Relaxed structures from a DFT study of one Cr atom on free-standing monolayer h-BN with a four-atom hole (one N and its three neighbours) whose 6 rim atoms each carry one H

They can include metastable forms and reference structures, such as a clean host or a free molecule. Learned potentials proposed many of the starting structures, and made any amorphous part.

A slab (B33CrH6N35, net moment 4 μB), relaxed in r2SCAN+rVV10:
75
Lattice="14.9964 0 0 -7.4982 12.9873 0 0 0 14" pbc="T T F"
H 1.282 1.363 5.366
N 1.27 2.311 5.705
H 13.721 1.265 5.762
N -1.252 2.25 5.978
B 0.007 2.943 5.961
B 2.526 2.908 6.093
N 3.753 2.152 6.274
N 0.012 4.347 6.293
N 2.52 4.335 6.318
B 3.769 0.709 6.439
B 5.009 2.871 6.407
B 12.506 2.877 6.375
B -1.241 5.047 6.448
B 1.27 5.056 6.362
N -2.478 12.97 6.446
B 6.267 0.705 6.464
N 6.262 2.15 6.475
N -2.486 4.317 6.493
N 5.015 4.315 6.483
B 3.768 5.042 6.476
N 1.264 6.486 6.505
B 0.013 7.202 6.55
H 7.966 11.274 6.524
B -2.475 11.526 6.54
N 0.018 12.97 6.52
B 8.764 0.702 6.597
N 8.768 2.146 6.603
N 11.286 2.132 6.624
B 7.514 2.868 6.564
B 10.025 2.86 6.621
N 7.513 4.311 6.622
N 10.016 4.307 6.632
B 6.263 5.034 6.62
B 11.262 5.033 6.621
N -1.237 6.481 6.556
N 3.763 6.477 6.604
B -2.486 7.196 6.636
B 2.513 7.199 6.595
N -2.482 8.635 6.638
N 0.012 8.641 6.588
B -1.236 9.362 6.593
B 1.26 9.361 6.629
N -3.71 10.79 6.613
N -1.229 10.804 6.555
N 1.259 10.803 6.628
B -4.952 11.508 6.641
B 0.016 11.527 6.558
N -4.924 12.934 6.626
B 8.763 5.032 6.677
N -3.734 6.473 6.69
B 5.008 7.193 6.745
N 2.506 8.636 6.678
B -3.73 9.353 6.677
N -6.171 10.775 6.675
B 2.501 11.522 6.748
N 2.508 12.966 6.716
N 6.26 6.473 6.754
N 8.759 6.476 6.766
B 7.507 7.202 6.842
B 10.012 7.193 6.763
N -4.982 8.633 6.785
B 3.746 9.349 6.835
B 8.76 9.355 6.83
H 1.724 0.435 6.863
B 11.252 0.697 6.863
N 4.996 8.626 6.896
N 3.729 10.788 6.909
N 7.502 8.647 6.988
B 6.229 9.336 7.152
B 4.934 11.492 7.264
N 4.906 12.926 7.264
N 6.109 10.718 7.538
H 13.231 0.438 7.568
H 6.905 11.178 7.949
Cr 0.099 2.271 8.634

A slab (B33CrH6N35, net moment 4 μB), relaxed in r2SCAN+rVV10:
75
Lattice="14.9964 0 0 -7.4982 12.9873 0 0 0 14" pbc="T T F"
H 1.265 1.363 5.365
N 1.253 2.311 5.704
H 13.704 1.264 5.766
N -1.269 2.249 5.982
B -0.009 2.942 5.963
B 2.509 2.907 6.094
N 3.736 2.152 6.275
N -0.004 4.346 6.296
N 2.503 4.334 6.319
B 3.752 0.708 6.441
B 4.992 2.871 6.409
B 12.489 2.876 6.379
B 1.253 5.056 6.364
N -2.495 12.97 6.448
B 6.25 0.704 6.467
N 6.245 2.149 6.477
N 4.998 4.315 6.486
N 12.493 4.317 6.495
B -1.258 5.047 6.45
B 3.751 5.041 6.478
N 1.247 6.485 6.508
H 7.949 11.273 6.526
B -2.492 11.525 6.543
N 0.001 12.97 6.523
B 8.747 0.701 6.6
N 8.751 2.145 6.607
N 11.269 2.132 6.627
B 7.498 2.868 6.567
B 10.008 2.86 6.624
N 7.496 4.311 6.625
N 9.999 4.306 6.635
B 6.246 5.033 6.623
B 11.245 5.032 6.624
N -1.254 6.48 6.558
N 3.746 6.477 6.607
B -2.503 7.196 6.638
B -0.004 7.202 6.552
B 2.496 7.199 6.598
N -2.499 8.635 6.64
N -0.005 8.64 6.591
B -1.253 9.361 6.596
B 1.243 9.361 6.633
N -3.727 10.79 6.616
N -1.246 10.803 6.558
N 1.242 10.802 6.631
B -4.969 11.508 6.643
B -0.001 11.526 6.562
N -4.942 12.934 6.628
B 8.746 5.031 6.679
N 11.246 6.472 6.692
B 4.991 7.192 6.748
N 2.489 8.635 6.681
B -3.747 9.352 6.679
N -6.189 10.774 6.677
N 2.491 12.965 6.719
N 6.244 6.473 6.757
N 8.742 6.475 6.768
B 7.49 7.201 6.844
B 9.995 7.193 6.765
N 9.998 8.633 6.787
B 3.729 9.349 6.839
B 8.743 9.355 6.832
B 2.484 11.521 6.752
H 1.708 0.435 6.864
B 11.235 0.697 6.866
N 4.979 8.625 6.899
N 3.712 10.787 6.912
N 7.485 8.646 6.99
B 6.212 9.335 7.154
B 4.917 11.491 7.267
N 4.889 12.925 7.267
N 6.092 10.717 7.54
H 13.213 0.437 7.572
H 6.888 11.177 7.951
Cr 0.038 2.304 8.635

A slab (B33CrH6N35, net moment 4 μB), relaxed in r2SCAN+rVV10:
75
Lattice="14.9964 0 0 -7.4982 12.9873 0 0 0 14" pbc="T T F"
H 1.818 0.431 5.366
N -4.865 12.933 5.701
H 7.955 11.253 5.759
N -6.177 10.78 5.975
B -4.947 11.524 5.956
B 3.78 0.735 6.088
N 5.013 0.016 6.309
N 3.739 2.175 6.27
N -3.728 10.826 6.284
B 2.498 2.911 6.436
B 4.99 2.903 6.4
N 2.495 4.357 6.441
B -3.749 9.39 6.438
B 8.743 9.393 6.369
B -2.485 11.56 6.352
B 6.25 0.743 6.467
H 13.747 1.262 6.526
N 6.244 2.186 6.476
N 4.992 4.349 6.468
B 1.246 5.082 6.534
B 3.744 5.076 6.457
N 1.243 6.522 6.546
N 3.743 6.519 6.512
B 2.492 7.239 6.55
N -5.003 8.676 6.484
N -2.505 8.677 6.544
B -1.255 9.398 6.538
N -1.25 10.84 6.493
N 7.49 0.021 6.594
N 1.241 2.257 6.627
B -0.008 2.946 6.64
B 7.49 2.908 6.613
N -0.009 4.381 6.609
N 7.489 4.352 6.614
B 6.241 5.075 6.557
N -1.262 6.521 6.628
N 6.242 6.522 6.596
N 8.737 6.521 6.624
B -2.51 7.237 6.625
B -0.009 7.237 6.583
B 4.989 7.24 6.589
B 9.989 7.238 6.612
B 7.489 7.253 6.613
N -0.009 8.678 6.576
N 2.486 8.677 6.618
N 7.489 8.709 6.617
B 1.238 9.399 6.619
B -0.007 11.565 6.585
B 8.733 0.742 6.737
N 8.736 2.186 6.747
N -1.253 2.256 6.676
B -1.264 5.081 6.67
B 8.739 5.074 6.668
N -3.76 6.518 6.68
N 4.984 8.677 6.709
B 3.729 9.393 6.74
N 1.233 10.84 6.668
B 9.99 2.902 6.835
B 12.481 2.91 6.826
N 9.987 4.349 6.758
N -2.513 4.357 6.779
B 11.235 5.075 6.755
B 2.471 11.558 6.827
N 9.967 0.014 6.889
H 1.239 1.278 6.865
B 6.229 9.397 6.857
N 3.708 10.824 6.902
N 11.238 2.174 6.983
B 11.198 0.728 7.146
N 6.148 10.774 7.26
B 4.919 11.515 7.259
N 4.836 12.92 7.534
H 6.993 11.239 7.564
H 13.13 0.391 7.947
Cr -5.482 11.936 8.634

A slab (B33CrH6N35, net moment 4 μB), relaxed in r2SCAN+rVV10:
75
Lattice="14.9964 0 0 -7.4982 12.9873 0 0 0 14" pbc="T T F"
H 1.812 0.415 5.368
N -4.872 12.918 5.709
H 7.946 11.237 5.771
N -6.186 10.765 5.986
B -4.955 11.509 5.967
B 3.772 0.72 6.099
N 5.004 0.002 6.325
N 3.731 2.16 6.281
N -3.738 10.812 6.302
B 2.489 2.896 6.446
B 4.981 2.889 6.414
B 8.735 9.379 6.384
B -2.494 11.546 6.37
B 6.241 0.729 6.483
H 13.737 1.248 6.53
N 6.235 2.172 6.491
N 2.486 4.343 6.454
N 4.983 4.335 6.484
B 1.237 5.068 6.548
B 3.735 5.062 6.473
N 3.733 6.504 6.529
N 9.985 8.662 6.501
B -3.757 9.375 6.456
N -1.259 10.826 6.513
N 7.481 0.007 6.611
N 1.231 2.242 6.633
B -0.017 2.931 6.648
B 7.481 2.894 6.628
N 7.48 4.338 6.631
N -0.018 4.366 6.621
B 6.232 5.06 6.573
N -1.271 6.507 6.645
N 1.234 6.507 6.563
N 6.233 6.507 6.613
N 8.728 6.507 6.641
B -2.519 7.223 6.643
B -0.018 7.223 6.601
B 2.483 7.224 6.567
B 4.98 7.226 6.606
B 7.48 7.239 6.63
B 9.98 7.223 6.629
N -2.514 8.663 6.563
N -0.019 8.664 6.596
N 2.477 8.663 6.636
N 7.48 8.695 6.633
B -1.264 9.384 6.557
B 1.229 9.385 6.637
B -0.016 11.551 6.603
N -1.262 2.242 6.682
B -1.273 5.067 6.684
B 8.729 5.059 6.685
N 11.227 6.504 6.697
N 4.975 8.663 6.724
N 1.224 10.826 6.685
B 8.724 0.728 6.752
N 8.727 2.172 6.761
B 9.981 2.887 6.849
B 12.472 2.895 6.836
N 9.978 4.335 6.773
N 12.474 4.343 6.792
B 11.226 5.061 6.77
B 3.72 9.379 6.756
B 2.462 11.544 6.842
N 9.958 0 6.903
H 1.23 1.262 6.869
B 6.22 9.383 6.871
N 3.699 10.81 6.916
N 11.23 2.16 6.994
B 11.19 0.714 7.158
N 6.139 10.76 7.272
B 4.911 11.501 7.271
N 4.828 12.906 7.544
H 6.984 11.226 7.577
H 13.123 0.378 7.956
Cr -5.478 11.867 8.632

A slab (B33CrH6N35, net moment 2 μB), relaxed in r2SCAN+rVV10:
75
Lattice="14.9964 0 0 -7.4982 12.9873 0 0 0 14" pbc="T T F"
Cr 5.568 11.771 5.374
H 1.269 1.429 6.048
H 13.732 1.315 6.436
N 1.27 2.343 6.47
N -1.244 2.278 6.746
B 0.012 2.972 6.75
B 2.527 2.927 6.861
N 3.76 2.167 7.021
N 2.525 4.348 7.126
N 0.02 4.364 7.115
H 7.984 11.272 7.117
B 3.775 0.722 7.173
B 5.014 2.884 7.173
B 12.519 2.895 7.152
B 1.274 5.068 7.192
N -2.47 12.984 7.227
B 6.274 0.719 7.255
N 6.269 2.163 7.25
B 7.521 2.882 7.34
N -2.477 4.333 7.305
N 5.021 4.328 7.264
B -1.23 5.061 7.278
B 3.772 5.053 7.278
B -2.468 11.541 7.337
N -4.921 12.942 7.314
N 0.025 12.984 7.334
B 8.77 0.717 7.4
N 11.294 2.147 7.39
N 8.775 2.16 7.386
B 10.033 2.875 7.395
N 7.52 4.325 7.393
N 10.023 4.321 7.413
B 6.269 5.046 7.397
B 11.272 5.046 7.423
N -1.228 6.495 7.403
N 1.271 6.498 7.355
N 3.769 6.489 7.423
B 0.02 7.215 7.404
B 2.519 7.21 7.437
N 0.02 8.656 7.447
B -1.228 9.376 7.436
N -6.166 10.782 7.361
N -3.702 10.804 7.393
N -1.222 10.819 7.387
B -4.945 11.519 7.352
B 0.022 11.542 7.392
H 1.714 0.449 7.459
B 8.77 5.045 7.451
N -3.726 6.486 7.501
N 6.268 6.486 7.533
N 8.766 6.489 7.538
B -2.477 7.209 7.467
B 5.015 7.203 7.545
B 10.02 7.207 7.55
N -2.474 8.649 7.469
N 2.513 8.649 7.528
B -3.722 9.367 7.473
B 1.266 9.375 7.484
N 1.266 10.818 7.476
N 2.515 12.982 7.529
B 11.26 0.719 7.639
B 7.515 7.214 7.604
N -4.974 8.647 7.562
B 8.768 9.368 7.56
B 2.506 11.539 7.578
N 5.004 8.638 7.702
N 7.51 8.661 7.73
B 3.754 9.359 7.663
N 3.74 10.803 7.73
B 6.244 9.347 7.915
B 4.955 11.51 8.05
N 4.926 12.948 8.03
H 13.267 0.473 8.241
N 6.137 10.735 8.298
H 6.967 11.2 8.626

A slab (B33CrH6N35, net moment 4 μB), relaxed in r2SCAN+rVV10:
75
Lattice="14.9964 0 0 -7.4982 12.9873 0 0 0 14" pbc="T T F"
Cr 5.489 11.9 5.361
H 1.874 0.382 6.07
H 8.017 11.227 6.439
N -4.825 12.908 6.472
N -6.133 10.76 6.74
B -4.905 11.501 6.739
B 3.813 0.713 6.854
N 3.774 2.158 7.022
N 5.046 -0.001 7.098
B 8.784 9.382 7.136
N -3.692 10.809 7.085
B 6.281 0.726 7.245
H 13.779 1.26 7.151
N 6.278 2.17 7.24
B 2.533 2.894 7.185
B 5.024 2.886 7.16
N 2.53 4.342 7.221
N 5.027 4.333 7.235
B 3.779 5.059 7.238
B -3.713 9.378 7.242
B -2.454 11.542 7.155
N 1.272 2.241 7.349
B 1.282 5.066 7.324
B 6.275 5.058 7.32
N 3.778 6.502 7.305
N -4.967 8.662 7.277
N -1.215 10.825 7.304
N 7.524 0.005 7.379
N -1.221 2.241 7.384
B 0.027 2.93 7.373
B 7.524 2.892 7.37
N 7.525 4.336 7.37
N 0.027 4.365 7.39
B 8.773 5.059 7.426
N -1.226 6.506 7.433
N 1.279 6.506 7.354
N 6.277 6.505 7.363
N 8.772 6.506 7.389
B -2.474 7.223 7.428
B 0.027 7.221 7.394
B 2.527 7.221 7.354
B 5.025 7.222 7.373
B 7.525 7.237 7.374
B 10.025 7.224 7.393
N -2.469 8.661 7.357
N 0.027 8.663 7.393
N 2.522 8.661 7.428
N 7.524 8.693 7.375
B -1.221 9.383 7.352
B 1.273 9.383 7.43
B 0.025 11.549 7.385
B 8.765 0.727 7.507
H 1.271 1.248 7.506
N 8.77 2.171 7.503
N -2.478 4.342 7.548
N 10.022 4.333 7.514
B -1.228 5.067 7.455
B 11.27 5.06 7.525
N -3.725 6.503 7.468
N 5.02 8.66 7.499
B 3.766 9.374 7.538
N 1.268 10.825 7.473
B 10.024 2.887 7.582
B 12.517 2.895 7.56
B 6.27 9.377 7.621
B 2.503 11.544 7.618
N 10.001 0 7.664
N 11.274 2.159 7.718
N 3.746 10.81 7.69
B 11.232 0.718 7.897
N 6.192 10.762 8.021
B 4.962 11.507 8.032
H 7.055 11.233 8.242
N 4.877 12.915 8.291
H 13.187 0.411 8.639

A slab (B33H6N35), relaxed in r2SCAN+rVV10:
74
Lattice="14.9964 0 0 -7.4982 12.9873 0 0 0 14" pbc="T T F"
H 1.849 0.426 5.718
H 7.979 11.26 6.116
N -4.851 12.943 6.11
N -6.161 10.793 6.369
B -4.933 11.535 6.369
B 3.789 0.746 6.491
N 5.021 0.032 6.731
N 3.75 2.191 6.659
N -3.718 10.841 6.707
H 13.747 1.286 6.83
B 2.509 2.928 6.818
B 5 2.919 6.796
N 2.506 4.375 6.846
B 8.757 9.413 6.765
B -2.479 11.575 6.782
B 6.257 0.758 6.881
N 6.254 2.203 6.877
N 5.002 4.366 6.868
B 1.257 5.099 6.945
B 3.754 5.093 6.867
N 3.753 6.535 6.932
N -4.992 8.694 6.898
B -3.738 9.41 6.863
N -1.241 10.857 6.932
N 7.499 0.037 7.013
N -1.246 2.274 7.012
N 1.248 2.274 6.985
B 7.5 2.925 7.008
B 0.001 2.962 7.001
N 0.001 4.397 7.007
N 7.5 4.369 7.008
B 6.251 5.091 6.955
N 1.254 6.538 6.975
N 6.252 6.538 6.997
N 8.747 6.538 7.02
B -2.499 7.255 7.049
B 0.002 7.254 7.015
B 2.502 7.255 6.978
B 5 7.257 7.002
B 7.5 7.27 7.008
B 9.999 7.257 7.019
N -2.494 8.694 6.978
N 0.001 8.695 7.017
N 7.5 8.725 7.007
B -1.246 9.415 6.977
B 0.001 11.581 7.015
B 8.742 0.758 7.141
N 8.746 2.203 7.14
N 9.997 4.366 7.147
B -1.253 5.099 7.073
B 8.749 5.091 7.061
N -3.75 6.535 7.091
N -1.251 6.538 7.052
N 2.497 8.693 7.053
N 4.995 8.694 7.123
B 1.248 9.415 7.056
N 1.243 10.857 7.101
H 1.251 1.284 7.162
B 10 2.919 7.218
B 12.49 2.928 7.189
N -2.503 4.375 7.168
B 11.245 5.093 7.151
B 3.741 9.409 7.163
B 2.482 11.575 7.244
N 9.978 0.032 7.29
B 6.243 9.413 7.25
N 3.721 10.841 7.317
N 11.25 2.191 7.351
B 11.211 0.747 7.522
N 6.166 10.795 7.643
B 4.938 11.536 7.646
H 7.024 11.262 7.89
N 4.857 12.945 7.899
H 13.156 0.431 8.282
